Relaxed structures from a DFT study of TiCp adsorbed on Si/Ti-terminated C54-TiSi2(131) (axes a < b < c)

They can include metastable forms and reference structures, such as a clean host or a free molecule. Learned potentials proposed many of the starting structures, and made any amorphous part.

A slab (C5H5Si48Ti25, net moment 1.1 μB), relaxed in rev-vdW-DF2 with the first 36 atoms held:
83
Lattice="11.2998 0 0 -0.3276 9.7828 0 0 0 25" pbc="T T F"
Ti 2.534 0.134 6.02
Si -0.004 1.211 6
Si 8.731 2.317 6.04
Ti 6.192 3.394 6.02
Si 3.653 4.472 6
Si 1.088 5.578 6.04
Ti 9.849 6.655 6.02
Si 7.311 7.733 6
Si 4.746 8.839 6.04
Si 6.667 0.95 6.575
Si 4.103 2.057 6.615
Ti 1.564 3.134 6.596
Si 10.325 4.211 6.575
Si 7.76 5.317 6.615
Ti 5.221 6.395 6.596
Si 2.682 7.472 6.575
Si 0.117 8.578 6.615
Ti 8.879 9.656 6.596
Si 4.083 0.167 8.302
Si 1.518 1.274 8.342
Ti 10.279 2.351 8.322
Si 7.74 3.428 8.302
Si 5.175 4.535 8.342
Ti 2.636 5.612 8.322
Si 0.098 6.689 8.302
Si 8.832 7.796 8.342
Ti 6.294 8.873 8.322
Si 8.189 1.013 8.918
Ti 5.651 2.09 8.898
Si 3.112 3.168 8.878
Si 0.547 4.274 8.918
Ti 9.308 5.351 8.898
Si 6.769 6.428 8.878
Si 4.204 7.535 8.918
Ti 1.666 8.612 8.898
Si 10.427 9.69 8.878
Si 0.511 2.386 10.623
Si 4.178 5.642 10.613
Si 1.635 6.757 10.642
Si 7.819 8.923 10.619
Si 5.584 0.262 10.681
Ti 3.044 1.327 10.677
Si 9.248 3.529 10.691
Ti 6.704 4.593 10.68
Ti 10.353 7.872 10.716
Ti 9.733 1.049 11.233
Si 7.223 2.15 11.175
Ti 2.094 4.291 11.189
Si 10.888 5.419 11.199
Ti 5.734 7.569 11.203
Si 3.232 8.657 11.178
Si 0.959 -0.001 11.295
Si 4.61 3.259 11.276
Si 8.264 6.525 11.291
Ti 7.11 0.282 12.877
Si 4.669 1.281 12.9
Ti 10.781 3.537 12.889
Ti 3.157 6.779 12.881
Si 0.752 7.738 12.869
Si 1.973 2.473 12.973
Si 8.337 4.563 12.954
Si 5.633 5.732 12.969
Si 9.253 9.054 13.086
Ti 6.199 3.263 13.448
Si 7.241 7.596 13.446
Si 8.689 2.131 13.484
Si 3.617 4.293 13.478
Si 1.147 5.315 13.512
Ti 9.867 6.58 13.493
Si 4.75 8.625 13.527
Ti 2.201 9.76 13.475
Si 0.003 1.172 13.724
Ti -0.217 8.722 14.964
H 9.515 6.047 15.636
C 10.017 6.962 16.016
H 8.31 8.411 16.222
H 0.806 6.239 16.411
C 9.34 8.152 16.454
C 0.043 7.001 16.559
C 0.202 8.227 17.243
C 10.262 8.936 17.181
H 10.396 0.138 17.6
H 1.111 8.571 17.731

A slab (C5H5Si48Ti25, net moment 1.2 μB), relaxed in rev-vdW-DF2 with the first 36 atoms held:
83
Lattice="11.2998 0 0 -0.3276 9.7828 0 0 0 25" pbc="T T F"
Ti 2.534 0.134 6.02
Si -0.004 1.211 6
Si 8.731 2.317 6.04
Ti 6.192 3.394 6.02
Si 3.653 4.472 6
Si 1.088 5.578 6.04
Ti 9.849 6.655 6.02
Si 7.311 7.733 6
Si 4.746 8.839 6.04
Si 6.667 0.95 6.575
Si 4.103 2.057 6.615
Ti 1.564 3.134 6.596
Si 10.325 4.211 6.575
Si 7.76 5.317 6.615
Ti 5.221 6.395 6.596
Si 2.682 7.472 6.575
Si 0.117 8.578 6.615
Ti 8.879 9.656 6.596
Si 4.083 0.167 8.302
Si 1.518 1.274 8.342
Ti 10.279 2.351 8.322
Si 7.74 3.428 8.302
Si 5.175 4.535 8.342
Ti 2.636 5.612 8.322
Si 0.098 6.689 8.302
Si 8.832 7.796 8.342
Ti 6.294 8.873 8.322
Si 8.189 1.013 8.918
Ti 5.651 2.09 8.898
Si 3.112 3.168 8.878
Si 0.547 4.274 8.918
Ti 9.308 5.351 8.898
Si 6.769 6.428 8.878
Si 4.204 7.535 8.918
Ti 1.666 8.612 8.898
Si 10.427 9.69 8.878
Si 0.516 2.388 10.622
Si 4.187 5.631 10.603
Si 1.64 6.761 10.642
Si 7.816 8.917 10.613
Si 5.587 0.263 10.691
Ti 3.049 1.335 10.681
Si 9.256 3.526 10.687
Ti 6.707 4.587 10.676
Ti 10.357 7.864 10.699
Ti 9.73 1.043 11.213
Si 7.226 2.142 11.174
Ti 2.092 4.298 11.211
Si 10.893 5.429 11.197
Ti 5.738 7.561 11.204
Si 3.235 8.67 11.186
Si 4.617 3.25 11.289
Si 8.262 6.527 11.278
Si 0.636 9.773 11.298
Ti 7.127 0.276 12.883
Ti 10.792 3.562 12.886
Si 8.335 4.558 12.929
Ti 3.173 6.772 12.851
Si 0.747 7.747 12.928
Si 4.668 1.272 12.971
Si 1.983 2.469 12.99
Si 5.646 5.716 12.954
Si 9.264 9.022 13.04
Si 8.707 2.135 13.482
Ti 6.209 3.255 13.454
Si 3.62 4.302 13.498
Ti 9.869 6.568 13.479
Si 7.253 7.585 13.482
Si 4.749 8.63 13.511
Ti 2.187 9.747 13.49
Si 11.236 1.153 13.565
Si 1.14 5.351 13.558
Ti -0.222 8.882 15.01
H 3.094 0.085 15.604
C 1.798 9.477 15.988
H 2.174 7.262 16.062
C 1.567 8.112 16.366
H 1.03 1.575 16.548
C 1.115 0.494 16.617
C 0.39 8.065 17.143
C -0.092 9.403 17.298
H -0.067 7.168 17.555
H 10.307 9.697 17.834

A slab (C5H5Si48Ti25), relaxed in rev-vdW-DF2 with the first 36 atoms held:
83
Lattice="11.2998 0 0 -0.3276 9.7828 0 0 0 25" pbc="T T F"
Ti 2.534 0.134 6.02
Si -0.004 1.211 6
Si 8.731 2.317 6.04
Ti 6.192 3.394 6.02
Si 3.653 4.472 6
Si 1.088 5.578 6.04
Ti 9.849 6.655 6.02
Si 7.311 7.733 6
Si 4.746 8.839 6.04
Si 6.667 0.95 6.575
Si 4.103 2.057 6.615
Ti 1.564 3.134 6.596
Si 10.325 4.211 6.575
Si 7.76 5.317 6.615
Ti 5.221 6.395 6.596
Si 2.682 7.472 6.575
Si 0.117 8.578 6.615
Ti 8.879 9.656 6.596
Si 4.083 0.167 8.302
Si 1.518 1.274 8.342
Ti 10.279 2.351 8.322
Si 7.74 3.428 8.302
Si 5.175 4.535 8.342
Ti 2.636 5.612 8.322
Si 0.098 6.689 8.302
Si 8.832 7.796 8.342
Ti 6.294 8.873 8.322
Si 8.189 1.013 8.918
Ti 5.651 2.09 8.898
Si 3.112 3.168 8.878
Si 0.547 4.274 8.918
Ti 9.308 5.351 8.898
Si 6.769 6.428 8.878
Si 4.204 7.535 8.918
Ti 1.666 8.612 8.898
Si 10.427 9.69 8.878
Ti 3.082 1.283 10.599
Si 0.493 2.391 10.56
Si 4.163 5.653 10.622
Si 7.835 8.914 10.63
Si 5.612 0.243 10.68
Si 9.246 3.531 10.691
Ti 6.684 4.594 10.704
Si 1.607 6.799 10.698
Ti 10.36 7.851 10.705
Si 7.222 2.143 11.178
Ti 2.074 4.336 11.175
Si 10.881 5.41 11.188
Ti 5.746 7.549 11.22
Si 3.242 8.657 11.217
Ti 9.732 1.049 11.271
Si 4.577 3.263 11.288
Si 8.268 6.518 11.275
Si 0.639 9.778 11.301
Si 2.03 2.325 12.617
Ti 7.135 0.268 12.897
Si 4.702 1.264 12.883
Ti 10.802 3.506 12.871
Si 8.323 4.575 12.949
Ti 3.136 6.778 12.905
Si 5.603 5.722 13.005
Si 0.717 7.811 12.976
Si 9.316 8.97 13.02
Ti 6.192 3.266 13.433
Ti 2.562 0.052 13.528
Si 11.233 1.056 13.548
Si 8.658 2.185 13.491
Ti 9.878 6.519 13.462
Si 7.271 7.559 13.491
Si 4.773 8.615 13.524
Si 3.482 4.226 13.564
Si 1.12 5.267 13.604
Ti 1.477 2.587 14.928
H 3.234 0.003 15.65
C 2.663 0.897 15.981
H 4.3 2.422 16.161
H 0.622 0.069 16.45
C 3.282 2.125 16.393
C 1.34 0.88 16.54
C 2.339 2.873 17.13
C 1.136 2.11 17.21
H 2.493 3.868 17.541
H 0.21 2.425 17.686

A slab (C5H5Si48Ti25), relaxed in rev-vdW-DF2 with the first 36 atoms held:
83
Lattice="11.2998 0 0 -0.3276 9.7828 0 0 0 25" pbc="T T F"
Ti 2.534 0.134 6.02
Si -0.004 1.211 6
Si 8.731 2.317 6.04
Ti 6.192 3.394 6.02
Si 3.653 4.472 6
Si 1.088 5.578 6.04
Ti 9.849 6.655 6.02
Si 7.311 7.733 6
Si 4.746 8.839 6.04
Si 6.667 0.95 6.575
Si 4.103 2.057 6.615
Ti 1.564 3.134 6.596
Si 10.325 4.211 6.575
Si 7.76 5.317 6.615
Ti 5.221 6.395 6.596
Si 2.682 7.472 6.575
Si 0.117 8.578 6.615
Ti 8.879 9.656 6.596
Si 4.083 0.167 8.302
Si 1.518 1.274 8.342
Ti 10.279 2.351 8.322
Si 7.74 3.428 8.302
Si 5.175 4.535 8.342
Ti 2.636 5.612 8.322
Si 0.098 6.689 8.302
Si 8.832 7.796 8.342
Ti 6.294 8.873 8.322
Si 8.189 1.013 8.918
Ti 5.651 2.09 8.898
Si 3.112 3.168 8.878
Si 0.547 4.274 8.918
Ti 9.308 5.351 8.898
Si 6.769 6.428 8.878
Si 4.204 7.535 8.918
Ti 1.666 8.612 8.898
Si 10.427 9.69 8.878
Ti 3.077 1.279 10.623
Si 0.515 2.403 10.586
Si 4.157 5.635 10.629
Si 7.824 8.924 10.631
Si 5.608 0.241 10.678
Si 9.253 3.524 10.685
Ti 6.696 4.582 10.675
Si 1.596 6.786 10.694
Ti 10.35 7.873 10.7
Ti 9.74 1.054 11.227
Si 7.235 2.129 11.158
Si 10.855 5.44 11.187
Ti 5.738 7.551 11.204
Si 3.235 8.63 11.215
Si 0.966 0.013 11.267
Si 4.594 3.248 11.288
Ti 2.067 4.326 11.32
Si 8.248 6.534 11.253
Si 2.008 2.253 12.729
Ti 7.121 0.279 12.901
Si 4.686 1.246 12.895
Ti 10.791 3.533 12.864
Si 8.324 4.567 12.901
Ti 3.127 6.742 12.921
Si 5.655 5.732 12.98
Si 0.646 7.882 12.983
Si 9.299 9.045 12.996
Ti 6.249 3.221 13.406
Ti 9.785 6.579 13.43
Si 8.727 2.135 13.484
Si 3.842 4.253 13.524
Si 0.873 5.552 13.527
Si 7.257 7.583 13.47
Si 4.754 8.581 13.532
Ti 2.247 9.76 13.489
Si 0.002 1.099 13.632
Ti 1.778 3.597 14.788
H 2.245 1.203 16.643
C 2.053 2.273 16.699
H 4.113 3.155 16.739
H 11.11 2.379 16.75
C 0.769 2.89 16.782
C 3.037 3.299 16.77
C 0.967 4.289 16.908
C 2.365 4.543 16.895
H 2.837 5.521 16.946
H 0.184 5.039 16.982

A slab (C5H5Si48Ti25), relaxed in rev-vdW-DF2 with the first 36 atoms held:
83
Lattice="11.2998 0 0 -0.3276 9.7828 0 0 0 25" pbc="T T F"
Ti 2.534 0.134 6.02
Si -0.004 1.211 6
Si 8.731 2.317 6.04
Ti 6.192 3.394 6.02
Si 3.653 4.472 6
Si 1.088 5.578 6.04
Ti 9.849 6.655 6.02
Si 7.311 7.733 6
Si 4.746 8.839 6.04
Si 6.667 0.95 6.575
Si 4.103 2.057 6.615
Ti 1.564 3.134 6.596
Si 10.325 4.211 6.575
Si 7.76 5.317 6.615
Ti 5.221 6.395 6.596
Si 2.682 7.472 6.575
Si 0.117 8.578 6.615
Ti 8.879 9.656 6.596
Si 4.083 0.167 8.302
Si 1.518 1.274 8.342
Ti 10.279 2.351 8.322
Si 7.74 3.428 8.302
Si 5.175 4.535 8.342
Ti 2.636 5.612 8.322
Si 0.098 6.689 8.302
Si 8.832 7.796 8.342
Ti 6.294 8.873 8.322
Si 8.189 1.013 8.918
Ti 5.651 2.09 8.898
Si 3.112 3.168 8.878
Si 0.547 4.274 8.918
Ti 9.308 5.351 8.898
Si 6.769 6.428 8.878
Si 4.204 7.535 8.918
Ti 1.666 8.612 8.898
Si 10.427 9.69 8.878
Si 0.52 2.392 10.631
Ti 6.74 4.543 10.598
Si 4.15 5.652 10.559
Si 7.82 8.915 10.621
Si 5.592 0.278 10.698
Ti 3.046 1.33 10.706
Si 9.27 3.503 10.679
Si 1.604 6.793 10.691
Ti 10.341 7.855 10.704
Ti 9.731 1.027 11.22
Si 7.227 2.135 11.218
Si 10.88 5.404 11.178
Ti 5.731 7.597 11.175
Si 3.239 8.672 11.188
Si 4.625 3.257 11.303
Ti 2.09 4.311 11.271
Si 8.234 6.524 11.289
Si 0.626 9.779 11.275
Si 5.688 5.583 12.614
Ti 7.122 0.257 12.905
Ti 10.793 3.53 12.897
Si 8.361 4.524 12.881
Ti 3.161 6.768 12.871
Si 0.681 7.836 12.949
Si 4.703 1.29 12.979
Si 2.003 2.45 13.022
Si 9.26 8.983 13.007
Ti 9.851 6.527 13.432
Si 11.257 1.038 13.49
Si 8.759 2.093 13.525
Ti 6.221 3.314 13.529
Si 1.017 5.446 13.491
Ti 2.236 9.781 13.462
Si 3.594 4.32 13.552
Si 7.14 7.488 13.561
Si 4.777 8.531 13.604
Ti 5.146 5.86 14.925
H 6.913 3.284 15.648
C 6.342 4.177 15.979
H 7.977 5.706 16.147
C 6.959 5.408 16.384
H 4.305 3.347 16.461
C 5.021 4.16 16.544
C 6.018 6.157 17.121
C 4.818 5.391 17.21
H 6.172 7.155 17.527
H 3.893 5.707 17.689
